Relaxed structures from a DFT study of SrTiO3 (Pm-3m); cubic perovskite structure, in tension along [100]

They can include metastable forms, forms that only their symmetry keeps from distorting, and reference structures, such as a clean host or a free molecule. Many lattices were held, and may come from another functional.

The crystal (SrTiO3), relaxed in r2SCAN with its tensile strain held at 1% and its other strains free:
{"group": "P4/mmm", "cell": {"a": 3.897, "c": 3.945}, "sites": [["O", "1c", 0.5, 0.5, 0], ["O", "2e", 0, 0.5, 0.5], ["Sr", "1a", 0, 0, 0], ["Ti", "1d", 0.5, 0.5, 0.5]]}

The crystal (SrTiO3), relaxed in r2SCAN with its tensile strain held at 2.5% and its other strains free:
{"group": "P4/mmm", "cell": {"a": 3.885, "c": 4.004}, "sites": [["O", "1c", 0.5, 0.5, 0], ["O", "2e", 0, 0.5, 0.5], ["Sr", "1a", 0, 0, 0], ["Ti", "1d", 0.5, 0.5, 0.5]]}

The crystal (SrTiO3), relaxed in r2SCAN with its tensile strain held at 5% and its other strains free:
{"group": "P4/mmm", "cell": {"a": 3.865, "c": 4.102}, "sites": [["O", "1c", 0.5, 0.5, 0], ["O", "2e", 0, 0.5, 0.5], ["Sr", "1a", 0, 0, 0], ["Ti", "1d", 0.5, 0.5, 0.5]]}

The crystal (SrTiO3), relaxed in r2SCAN with its tensile strain held at 7.5% and its other strains free:
{"group": "P4/mmm", "cell": {"a": 3.847, "c": 4.199}, "sites": [["O", "1c", 0.5, 0.5, 0], ["O", "2e", 0, 0.5, 0.5], ["Sr", "1a", 0, 0, 0], ["Ti", "1d", 0.5, 0.5, 0.5]]}

The crystal (SrTiO3), relaxed in r2SCAN with its tensile strain held at 10% and its other strains free:
{"group": "P4/mmm", "cell": {"a": 3.831, "c": 4.297}, "sites": [["O", "1c", 0.5, 0.5, 0], ["O", "2e", 0, 0.5, 0.5], ["Sr", "1a", 0, 0, 0], ["Ti", "1d", 0.5, 0.5, 0.5]]}

The crystal (SrTiO3), relaxed in r2SCAN with its tensile strain held at 12.5% and its other strains free:
{"group": "P4/mmm", "cell": {"a": 3.817, "c": 4.395}, "sites": [["O", "1c", 0.5, 0.5, 0], ["O", "2e", 0, 0.5, 0.5], ["Sr", "1a", 0, 0, 0], ["Ti", "1d", 0.5, 0.5, 0.5]]}

The crystal (SrTiO3), relaxed in r2SCAN with its tensile strain held at 15% and its other strains free:
{"group": "P4/mmm", "cell": {"a": 3.804, "c": 4.492}, "sites": [["O", "1c", 0.5, 0.5, 0], ["O", "2e", 0, 0.5, 0.5], ["Sr", "1a", 0, 0, 0], ["Ti", "1d", 0.5, 0.5, 0.5]]}

The crystal (SrTiO3), relaxed in r2SCAN with its tensile strain held at 17.5% and its other strains free:
{"group": "P4/mmm", "cell": {"a": 3.793, "c": 4.59}, "sites": [["O", "1c", 0.5, 0.5, 0], ["O", "2e", 0, 0.5, 0.5], ["Sr", "1a", 0, 0, 0], ["Ti", "1d", 0.5, 0.5, 0.5]]}

The crystal (SrTiO3), relaxed in r2SCAN with its tensile strain held at 20% and its other strains free:
{"group": "P4/mmm", "cell": {"a": 3.783, "c": 4.688}, "sites": [["O", "1c", 0.5, 0.5, 0], ["O", "2e", 0, 0.5, 0.5], ["Sr", "1a", 0, 0, 0], ["Ti", "1d", 0.5, 0.5, 0.5]]}

The crystal (SrTiO3), relaxed in r2SCAN with its tensile strain held at 25% and its other strains free:
{"group": "P4/mmm", "cell": {"a": 3.765, "c": 4.883}, "sites": [["O", "1c", 0.5, 0.5, 0], ["O", "2e", 0, 0.5, 0.5], ["Sr", "1a", 0, 0, 0], ["Ti", "1d", 0.5, 0.5, 0.5]]}

The crystal (SrTiO3), relaxed in r2SCAN with its tensile strain held at 27.5% and its other strains free:
{"group": "P4/mmm", "cell": {"a": 3.758, "c": 4.981}, "sites": [["O", "1c", 0.5, 0.5, 0], ["O", "2e", 0, 0.5, 0.5], ["Sr", "1a", 0, 0, 0], ["Ti", "1d", 0.5, 0.5, 0.5]]}

The crystal (SrTiO3), relaxed in r2SCAN with its tensile strain held at 30% and its other strains free:
{"group": "P4/mmm", "cell": {"a": 3.75, "c": 5.078}, "sites": [["O", "1c", 0.5, 0.5, 0], ["O", "2e", 0, 0.5, 0.5], ["Sr", "1a", 0, 0, 0], ["Ti", "1d", 0.5, 0.5, 0.5]]}

The crystal (SrTiO3), relaxed in r2SCAN with its tensile strain held at 22.5% and its other strains free:
{"group": "P4/mmm", "cell": {"a": 3.774, "c": 4.785}, "sites": [["O", "1c", 0.5, 0.5, 0], ["O", "2e", 0, 0.5, 0.5], ["Sr", "1a", 0, 0, 0], ["Ti", "1d", 0.5, 0.5, 0.5]]}

The crystal (SrTiO3), relaxed in PBEsol with its tensile strain held at 1% and its other strains free:
{"group": "P4/mmm", "cell": {"a": 3.883, "c": 3.931}, "sites": [["O", "1c", 0.5, 0.5, 0], ["O", "2e", 0, 0.5, 0.5], ["Sr", "1a", 0, 0, 0], ["Ti", "1d", 0.5, 0.5, 0.5]]}

The crystal (SrTiO3), relaxed in PBEsol with its tensile strain held at 2.5% and its other strains free:
{"group": "P4/mmm", "cell": {"a": 3.871, "c": 3.989}, "sites": [["O", "1c", 0.5, 0.5, 0], ["O", "2e", 0, 0.5, 0.5], ["Sr", "1a", 0, 0, 0], ["Ti", "1d", 0.5, 0.5, 0.5]]}

The crystal (SrTiO3), relaxed in PBEsol with its tensile strain held at 5% and its other strains free:
{"group": "P4/mmm", "cell": {"a": 3.851, "c": 4.086}, "sites": [["O", "1c", 0.5, 0.5, 0], ["O", "2e", 0, 0.5, 0.5], ["Sr", "1a", 0, 0, 0], ["Ti", "1d", 0.5, 0.5, 0.5]]}

The crystal (SrTiO3), relaxed in PBEsol with its tensile strain held at 7.5% and its other strains free:
{"group": "P4/mmm", "cell": {"a": 3.834, "c": 4.184}, "sites": [["O", "1c", 0.5, 0.5, 0], ["O", "2e", 0, 0.5, 0.5], ["Sr", "1a", 0, 0, 0], ["Ti", "1d", 0.5, 0.5, 0.5]]}

The crystal (SrTiO3), relaxed in PBEsol with its tensile strain held at 10% and its other strains free:
{"group": "P4/mmm", "cell": {"a": 3.819, "c": 4.281}, "sites": [["O", "1c", 0.5, 0.5, 0], ["O", "2e", 0, 0.5, 0.5], ["Sr", "1a", 0, 0, 0], ["Ti", "1d", 0.5, 0.5, 0.5]]}

The crystal (SrTiO3), relaxed in PBEsol with its tensile strain held at 12.5% and its other strains free:
{"group": "P4/mmm", "cell": {"a": 3.805, "c": 4.378}, "sites": [["O", "1c", 0.5, 0.5, 0], ["O", "2e", 0, 0.5, 0.5], ["Sr", "1a", 0, 0, 0], ["Ti", "1d", 0.5, 0.5, 0.5]]}

The crystal (SrTiO3), relaxed in PBEsol with its tensile strain held at 15% and its other strains free:
{"group": "P4/mmm", "cell": {"a": 3.793, "c": 4.476}, "sites": [["O", "1c", 0.5, 0.5, 0], ["O", "2e", 0, 0.5, 0.5], ["Sr", "1a", 0, 0, 0], ["Ti", "1d", 0.5, 0.5, 0.5]]}

The crystal (SrTiO3), relaxed in PBEsol with its tensile strain held at 17.5% and its other strains free:
{"group": "P4/mmm", "cell": {"a": 3.782, "c": 4.573}, "sites": [["O", "1c", 0.5, 0.5, 0], ["O", "2e", 0, 0.5, 0.5], ["Sr", "1a", 0, 0, 0], ["Ti", "1d", 0.5, 0.5, 0.5]]}

The crystal (SrTiO3), relaxed in PBEsol with its tensile strain held at 20% and its other strains free:
{"group": "P4/mmm", "cell": {"a": 3.772, "c": 4.67}, "sites": [["O", "1c", 0.5, 0.5, 0], ["O", "2e", 0, 0.5, 0.5], ["Sr", "1a", 0, 0, 0], ["Ti", "1d", 0.5, 0.5, 0.5]]}

The crystal (SrTiO3), relaxed in PBEsol with its tensile strain held at 25% and its other strains free:
{"group": "P4/mmm", "cell": {"a": 3.755, "c": 4.865}, "sites": [["O", "1c", 0.5, 0.5, 0], ["O", "2e", 0, 0.5, 0.5], ["Sr", "1a", 0, 0, 0], ["Ti", "1d", 0.5, 0.5, 0.5]]}

The crystal (SrTiO3), relaxed in PBEsol with its tensile strain held at 27.5% and its other strains free:
{"group": "P4/mmm", "cell": {"a": 3.748, "c": 4.962}, "sites": [["O", "1c", 0.5, 0.5, 0], ["O", "2e", 0, 0.5, 0.5], ["Sr", "1a", 0, 0, 0], ["Ti", "1d", 0.5, 0.5, 0.5]]}

The crystal (SrTiO3), relaxed in PBEsol with its tensile strain held at 30% and its other strains free:
{"group": "P4/mmm", "cell": {"a": 3.741, "c": 5.059}, "sites": [["O", "1c", 0.5, 0.5, 0], ["O", "2e", 0, 0.5, 0.5], ["Sr", "1a", 0, 0, 0], ["Ti", "1d", 0.5, 0.5, 0.5]]}

The crystal (SrTiO3), relaxed in PBEsol with its tensile strain held at 22.5% and its other strains free:
{"group": "P4/mmm", "cell": {"a": 3.763, "c": 4.767}, "sites": [["O", "1c", 0.5, 0.5, 0], ["O", "2e", 0, 0.5, 0.5], ["Sr", "1a", 0, 0, 0], ["Ti", "1d", 0.5, 0.5, 0.5]]}

The crystal (SrTiO3), relaxed in RPBE with its tensile strain held at 1% and its other strains free:
{"group": "P4/mmm", "cell": {"a": 3.962, "c": 4.011}, "sites": [["O", "1c", 0.5, 0.5, 0], ["O", "2e", 0, 0.5, 0.5], ["Sr", "1a", 0, 0, 0], ["Ti", "1d", 0.5, 0.5, 0.5]]}

The crystal (SrTiO3), relaxed in RPBE with its tensile strain held at 2.5% and its other strains free:
{"group": "P4/mmm", "cell": {"a": 3.948, "c": 4.071}, "sites": [["O", "1c", 0.5, 0.5, 0], ["O", "2e", 0, 0.5, 0.5], ["Sr", "1a", 0, 0, 0], ["Ti", "1d", 0.5, 0.5, 0.5]]}

The crystal (SrTiO3), relaxed in RPBE with its tensile strain held at 5% and its other strains free:
{"group": "P4/mmm", "cell": {"a": 3.927, "c": 4.17}, "sites": [["O", "1c", 0.5, 0.5, 0], ["O", "2e", 0, 0.5, 0.5], ["Sr", "1a", 0, 0, 0], ["Ti", "1d", 0.5, 0.5, 0.5]]}

The crystal (SrTiO3), relaxed in RPBE with its tensile strain held at 7.5% and its other strains free:
{"group": "P4/mmm", "cell": {"a": 3.909, "c": 4.269}, "sites": [["O", "1c", 0.5, 0.5, 0], ["O", "2e", 0, 0.5, 0.5], ["Sr", "1a", 0, 0, 0], ["Ti", "1d", 0.5, 0.5, 0.5]]}

The crystal (SrTiO3), relaxed in RPBE with its tensile strain held at 10% and its other strains free:
{"group": "P4/mmm", "cell": {"a": 3.891, "c": 4.369}, "sites": [["O", "1c", 0.5, 0.5, 0], ["O", "2e", 0, 0.5, 0.5], ["Sr", "1a", 0, 0, 0], ["Ti", "1d", 0.5, 0.5, 0.5]]}

The crystal (SrTiO3), relaxed in RPBE with its tensile strain held at 12.5% and its other strains free:
{"group": "P4/mmm", "cell": {"a": 3.876, "c": 4.468}, "sites": [["O", "1c", 0.5, 0.5, 0], ["O", "2e", 0, 0.5, 0.5], ["Sr", "1a", 0, 0, 0], ["Ti", "1d", 0.5, 0.5, 0.5]]}

The crystal (SrTiO3), relaxed in RPBE with its tensile strain held at 15% and its other strains free:
{"group": "P4/mmm", "cell": {"a": 3.862, "c": 4.567}, "sites": [["O", "1c", 0.5, 0.5, 0], ["O", "2e", 0, 0.5, 0.5], ["Sr", "1a", 0, 0, 0], ["Ti", "1d", 0.5, 0.5, 0.5]]}

The crystal (SrTiO3), relaxed in RPBE with its tensile strain held at 17.5% and its other strains free:
{"group": "P4/mmm", "cell": {"a": 3.85, "c": 4.667}, "sites": [["O", "1c", 0.5, 0.5, 0], ["O", "2e", 0, 0.5, 0.5], ["Sr", "1a", 0, 0, 0], ["Ti", "1d", 0.5, 0.5, 0.5]]}

The crystal (SrTiO3), relaxed in RPBE with its tensile strain held at 20% and its other strains free:
{"group": "P4/mmm", "cell": {"a": 3.839, "c": 4.766}, "sites": [["O", "1c", 0.5, 0.5, 0], ["O", "2e", 0, 0.5, 0.5], ["Sr", "1a", 0, 0, 0], ["Ti", "1d", 0.5, 0.5, 0.5]]}

The crystal (SrTiO3), relaxed in RPBE with its tensile strain held at 25% and its other strains free:
{"group": "P4/mmm", "cell": {"a": 3.821, "c": 4.964}, "sites": [["O", "1c", 0.5, 0.5, 0], ["O", "2e", 0, 0.5, 0.5], ["Sr", "1a", 0, 0, 0], ["Ti", "1d", 0.5, 0.5, 0.5]]}

The crystal (SrTiO3), relaxed in RPBE with its tensile strain held at 27.5% and its other strains free:
{"group": "P4/mmm", "cell": {"a": 3.812, "c": 5.064}, "sites": [["O", "1c", 0.5, 0.5, 0], ["O", "2e", 0, 0.5, 0.5], ["Sr", "1a", 0, 0, 0], ["Ti", "1d", 0.5, 0.5, 0.5]]}

The crystal (SrTiO3), relaxed in RPBE with its tensile strain held at 30% and its other strains free:
{"group": "P4/mmm", "cell": {"a": 3.805, "c": 5.163}, "sites": [["O", "1c", 0.5, 0.5, 0], ["O", "2e", 0, 0.5, 0.5], ["Sr", "1a", 0, 0, 0], ["Ti", "1d", 0.5, 0.5, 0.5]]}

The crystal (SrTiO3), relaxed in RPBE with its tensile strain held at 22.5% and its other strains free:
{"group": "P4/mmm", "cell": {"a": 3.829, "c": 4.865}, "sites": [["O", "1c", 0.5, 0.5, 0], ["O", "2e", 0, 0.5, 0.5], ["Sr", "1a", 0, 0, 0], ["Ti", "1d", 0.5, 0.5, 0.5]]}
